Relaxed structures: P-3m1 ZrSe2(0001) on Pmc21 AlGaN2(110) [wurtzite (10-10)]

8 cells of ZrSe2(0001) on 3 of AlGaN2(110), with [1-100] along [1-10]; the film is strained by +0.5% and −4.5% in the plane and +2.9% along its normal. The learned potential PET-MAD placed the film on the substrate, for up to three pairs of terminations. DFT then relaxed up to 6 Å on each side of the interface, with the rest of the substrate held and the rest of the film rigid, and the same atoms of each slab alone.

The interface (42 Al, 42 Ga, 84 N, 64 Se and 32 Zr atoms), relaxed in r2SCAN+rVV10:
264
Lattice="0 6.2776 0 -15.2632 0 0 0 0 56" pbc="T T F"
N -14.599 0.733 7.162
N -9.511 0.733 7.162
N -4.424 0.733 7.162
N -14.666 3.94 7.16
N -9.578 3.94 7.16
N -4.49 3.94 7.16
Al -12.853 0.768 7.384
Al -7.765 0.768 7.384
Al -2.677 0.768 7.384
Ga -12.872 3.917 7.384
Ga -7.784 3.917 7.384
Ga -2.696 3.917 7.384
Ga -15.234 2.321 7.936
Ga -10.147 2.321 7.936
Ga -5.059 2.321 7.936
Al -15.242 5.492 7.943
Al -10.155 5.492 7.943
Al -5.067 5.492 7.943
N -12.101 2.312 8.036
N -7.013 2.312 8.036
N -1.926 2.312 8.036
N -12.045 5.51 7.975
N -6.957 5.51 7.975
N -1.869 5.51 7.975
N -14.685 5.511 9.816
N -9.598 5.511 9.816
N -4.51 5.511 9.816
N -14.608 2.307 9.857
Al -12.729 2.336 9.877
N -9.52 2.307 9.857
Al -7.641 2.336 9.877
N -4.433 2.307 9.857
Al -2.553 2.336 9.877
Ga -12.74 5.49 9.876
Ga -7.652 5.49 9.876
Ga -2.564 5.49 9.876
Al -15.25 0.778 10.727
N -12.06 0.804 10.718
Al -10.162 0.778 10.727
N -6.972 0.804 10.718
Al -5.074 0.778 10.727
N -1.885 0.804 10.718
Ga -15.247 3.901 10.73
Ga -10.159 3.901 10.73
Ga -5.071 3.901 10.73
N -12.126 3.882 10.754
N -7.039 3.882 10.754
N -1.951 3.882 10.754
N -14.683 0.807 12.533
Ga -12.722 0.782 12.547
N -9.595 0.807 12.533
Ga -7.634 0.782 12.547
N -4.507 0.807 12.533
Ga -2.546 0.782 12.547
N -14.608 3.876 12.573
Al -12.72 3.909 12.554
N -9.52 3.876 12.573
Al -7.632 3.909 12.554
N -4.433 3.876 12.573
Al -2.544 3.909 12.554
N -12.064 2.38 13.438
N -6.976 2.38 13.438
N -1.889 2.38 13.438
Al -10.176 2.348 13.456
Al -5.088 2.348 13.456
Al 0 2.348 13.456
N -12.139 5.449 13.478
N -7.051 5.449 13.478
N -1.963 5.449 13.478
Ga -10.178 5.475 13.463
Ga -5.09 5.475 13.463
Ga -0.002 5.475 13.463
N -14.683 2.379 15.252
Ga -12.722 2.354 15.267
N -9.595 2.379 15.252
Ga -7.634 2.354 15.267
N -4.507 2.379 15.252
Ga -2.546 2.354 15.267
N -14.608 5.448 15.293
N -9.52 5.448 15.293
N -4.433 5.448 15.293
Al -12.72 5.481 15.274
Al -7.632 5.481 15.274
Al -2.544 5.481 15.274
N -12.139 0.744 16.198
N -7.051 0.744 16.198
N -1.963 0.744 16.198
Ga -10.178 0.769 16.183
Ga -5.09 0.769 16.183
Ga -0.002 0.769 16.183
Al -10.176 3.92 16.176
Al -5.088 3.92 16.176
Al 0 3.92 16.176
N -12.064 3.952 16.157
N -6.976 3.952 16.157
N -1.889 3.952 16.157
N -14.608 0.743 18.013
N -9.52 0.743 18.013
N -4.433 0.743 18.013
Al -12.72 0.775 17.994
Al -7.632 0.775 17.994
Al -2.544 0.775 17.994
Ga -12.722 3.926 17.987
Ga -7.634 3.926 17.987
Ga -2.546 3.926 17.987
N -14.683 3.951 17.972
N -9.595 3.951 17.972
N -4.507 3.951 17.972
N -12.139 2.316 18.917
Ga -10.178 2.341 18.903
N -7.051 2.316 18.917
Ga -5.09 2.341 18.903
N -1.963 2.316 18.917
Ga -0.002 2.341 18.903
N -12.064 5.524 18.877
Al -10.176 5.492 18.896
N -6.976 5.524 18.877
Al -5.088 5.492 18.896
N -1.889 5.524 18.877
Al 0 5.492 18.896
N -14.608 2.322 20.743
Al -12.715 2.348 20.713
N -9.512 2.325 20.733
Al -7.617 2.348 20.717
N -4.434 2.321 20.745
Al -2.539 2.346 20.714
N -14.678 5.521 20.699
Ga -12.712 5.505 20.71
N -9.59 5.523 20.7
Ga -7.625 5.504 20.706
N -4.496 5.519 20.705
Ga -2.533 5.501 20.718
N -12.062 0.822 21.576
Al -10.184 0.8 21.584
N -6.971 0.815 21.577
Al -5.092 0.783 21.603
N -1.888 0.826 21.584
Al -0.008 0.784 21.596
N -12.14 3.894 21.608
Ga -10.195 3.908 21.59
N -7.05 3.9 21.611
Ga -5.104 3.918 21.609
N -1.966 3.884 21.621
Ga -0.02 3.92 21.599
N -14.641 0.804 23.428
N -9.553 0.823 23.415
N -4.47 0.825 23.444
Ga -12.686 0.83 23.469
Ga -7.601 0.794 23.462
Ga -2.513 0.808 23.475
N -14.577 3.91 23.481
Al -12.691 3.906 23.455
N -9.491 3.894 23.476
Al -7.606 3.925 23.451
N -4.408 3.877 23.503
Al -2.519 3.919 23.469
Ga -10.287 5.492 24.046
Al -5.219 2.356 24.149
Al -0.038 2.36 24.136
N -12.02 2.405 24.226
Al -10.236 2.359 24.23
N -6.991 2.395 24.195
N -1.821 2.399 24.247
N -12.104 5.474 24.205
N -6.974 5.466 24.236
Ga -5.129 5.488 24.23
N -1.953 5.472 24.22
Ga -0.124 5.489 24.192
Se -9.748 2.244 26.804
Se -13.627 2.269 26.85
Se -4.066 5.403 26.834
Se -2.131 2.244 26.911
Se -5.881 2.263 26.887
Se -11.703 5.378 26.911
Se -7.83 5.386 26.86
Se -0.173 5.396 26.899
Zr -9.754 4.421 28.443
Zr -11.711 1.209 28.457
Zr -7.814 1.199 28.452
Zr -3.996 1.253 28.525
Zr -0.257 1.258 28.521
Zr -2.141 4.335 28.465
Zr -13.535 4.36 28.538
Zr -5.985 4.373 28.501
Se -9.758 0.256 30.031
Se -13.588 0.236 30.09
Se -5.933 0.227 30.082
Se -2.13 0.169 30.099
Se -11.621 3.32 30.071
Se -7.886 3.324 30.053
Se -4.048 3.39 30.088
Se -0.226 3.387 30.093
Se -13.578 2.375 33.109
Se -9.762 2.375 33.109
Se -5.946 2.375 33.109
Se -2.131 2.375 33.109
Se -11.67 5.513 33.109
Se -7.854 5.513 33.109
Se -4.038 5.513 33.109
Se -0.223 5.513 33.109
Zr -11.67 1.351 34.713
Zr -7.854 1.351 34.713
Zr -4.038 1.351 34.713
Zr -0.222 1.351 34.713
Zr -13.578 4.49 34.713
Zr -9.762 4.49 34.713
Zr -5.946 4.49 34.713
Zr -2.13 4.49 34.713
Se -13.578 0.326 36.318
Se -9.762 0.326 36.318
Se -5.946 0.326 36.318
Se -2.13 0.326 36.318
Se -11.67 3.464 36.318
Se -7.854 3.464 36.318
Se -4.038 3.464 36.318
Se -0.222 3.464 36.318
Se -13.578 2.375 39.479
Se -9.762 2.375 39.479
Se -5.946 2.375 39.479
Se -2.131 2.375 39.479
Se -11.67 5.513 39.479
Se -7.854 5.513 39.479
Se -4.038 5.513 39.479
Se -0.223 5.513 39.479
Zr -11.67 1.351 41.084
Zr -7.854 1.351 41.084
Zr -4.038 1.351 41.084
Zr -0.222 1.351 41.084
Zr -13.578 4.49 41.084
Zr -9.762 4.49 41.084
Zr -5.946 4.49 41.084
Zr -2.13 4.49 41.084
Se -13.578 0.326 42.689
Se -9.762 0.326 42.689
Se -5.946 0.326 42.689
Se -2.13 0.326 42.689
Se -11.67 3.464 42.689
Se -7.854 3.464 42.689
Se -4.038 3.464 42.689
Se -0.222 3.464 42.689
Se -13.582 2.453 45.703
Se -9.766 2.453 45.703
Se -5.95 2.453 45.703
Se -2.134 2.453 45.703
Se -11.674 5.591 45.703
Se -7.858 5.591 45.703
Se -4.042 5.591 45.703
Se -0.226 5.591 45.703
Zr -11.677 1.446 47.294
Zr -7.861 1.446 47.294
Zr -4.045 1.446 47.294
Zr -0.23 1.446 47.294
Zr -13.585 4.584 47.294
Zr -9.769 4.584 47.294
Zr -5.953 4.584 47.294
Zr -2.137 4.584 47.294
Se -13.58 0.421 48.894
Se -9.764 0.421 48.894
Se -5.948 0.421 48.894
Se -2.133 0.421 48.894
Se -11.672 3.56 48.894
Se -7.856 3.56 48.894
Se -4.04 3.56 48.894
Se -0.225 3.56 48.894

The strained slab of P-3m1 ZrSe2(0001) alone (64 Se and 32 Zr atoms), relaxed in r2SCAN+rVV10:
96
Lattice="0 6.2776 0 -15.2632 0 0 0 0 35.84" pbc="T T F"
Se -13.559 2.274 6.927
Se -9.747 2.276 6.929
Se -5.925 2.276 6.929
Se -2.113 2.277 6.93
Se -11.65 5.414 6.928
Se -7.837 5.414 6.926
Se -4.018 5.415 6.929
Se -0.205 5.414 6.927
Zr -11.654 1.252 8.531
Zr -7.838 1.25 8.525
Zr -4.021 1.251 8.533
Zr -0.205 1.253 8.526
Zr -13.562 4.392 8.524
Zr -9.745 4.39 8.529
Zr -5.929 4.391 8.526
Zr -2.113 4.39 8.529
Se -13.561 0.242 10.122
Se -9.743 0.244 10.122
Se -5.928 0.244 10.121
Se -2.11 0.242 10.122
Se -11.652 3.382 10.12
Se -7.836 3.382 10.119
Se -4.019 3.384 10.121
Se -0.205 3.384 10.121
Se -13.553 2.379 13.129
Se -9.737 2.379 13.129
Se -5.921 2.379 13.129
Se -2.105 2.379 13.129
Se -11.645 5.518 13.129
Se -7.829 5.518 13.129
Se -4.013 5.518 13.129
Se -0.197 5.518 13.129
Zr -11.645 1.355 14.733
Zr -7.829 1.355 14.733
Zr -4.013 1.355 14.733
Zr -0.197 1.355 14.733
Zr -13.552 4.494 14.733
Zr -9.737 4.494 14.733
Zr -5.921 4.494 14.733
Zr -2.105 4.494 14.733
Se -13.553 0.33 16.338
Se -9.737 0.33 16.338
Se -5.921 0.33 16.338
Se -2.105 0.33 16.338
Se -11.645 3.469 16.338
Se -7.829 3.469 16.338
Se -4.013 3.469 16.338
Se -0.197 3.469 16.338
Se -13.553 2.379 19.499
Se -9.737 2.379 19.499
Se -5.921 2.379 19.499
Se -2.105 2.379 19.499
Se -11.645 5.518 19.499
Se -7.829 5.518 19.499
Se -4.013 5.518 19.499
Se -0.197 5.518 19.499
Zr -11.645 1.355 21.104
Zr -7.829 1.355 21.104
Zr -4.013 1.355 21.104
Zr -0.197 1.355 21.104
Zr -13.552 4.494 21.104
Zr -9.737 4.494 21.104
Zr -5.921 4.494 21.104
Zr -2.105 4.494 21.104
Se -13.553 0.33 22.709
Se -9.737 0.33 22.709
Se -5.921 0.33 22.709
Se -2.105 0.33 22.709
Se -11.645 3.469 22.709
Se -7.829 3.469 22.709
Se -4.013 3.469 22.709
Se -0.197 3.469 22.709
Se -13.556 2.457 25.723
Se -9.741 2.457 25.723
Se -5.925 2.457 25.723
Se -2.109 2.457 25.723
Se -11.649 5.596 25.723
Se -7.833 5.596 25.723
Se -4.017 5.596 25.723
Se -0.201 5.596 25.723
Zr -11.652 1.45 27.314
Zr -7.836 1.45 27.314
Zr -4.02 1.45 27.314
Zr -0.204 1.45 27.314
Zr -13.56 4.589 27.314
Zr -9.744 4.589 27.314
Zr -5.928 4.589 27.314
Zr -2.112 4.589 27.314
Se -13.555 0.425 28.914
Se -9.739 0.425 28.914
Se -5.923 0.425 28.914
Se -2.107 0.425 28.914
Se -11.647 3.564 28.914
Se -7.831 3.564 28.914
Se -4.015 3.564 28.914
Se -0.2 3.564 28.914
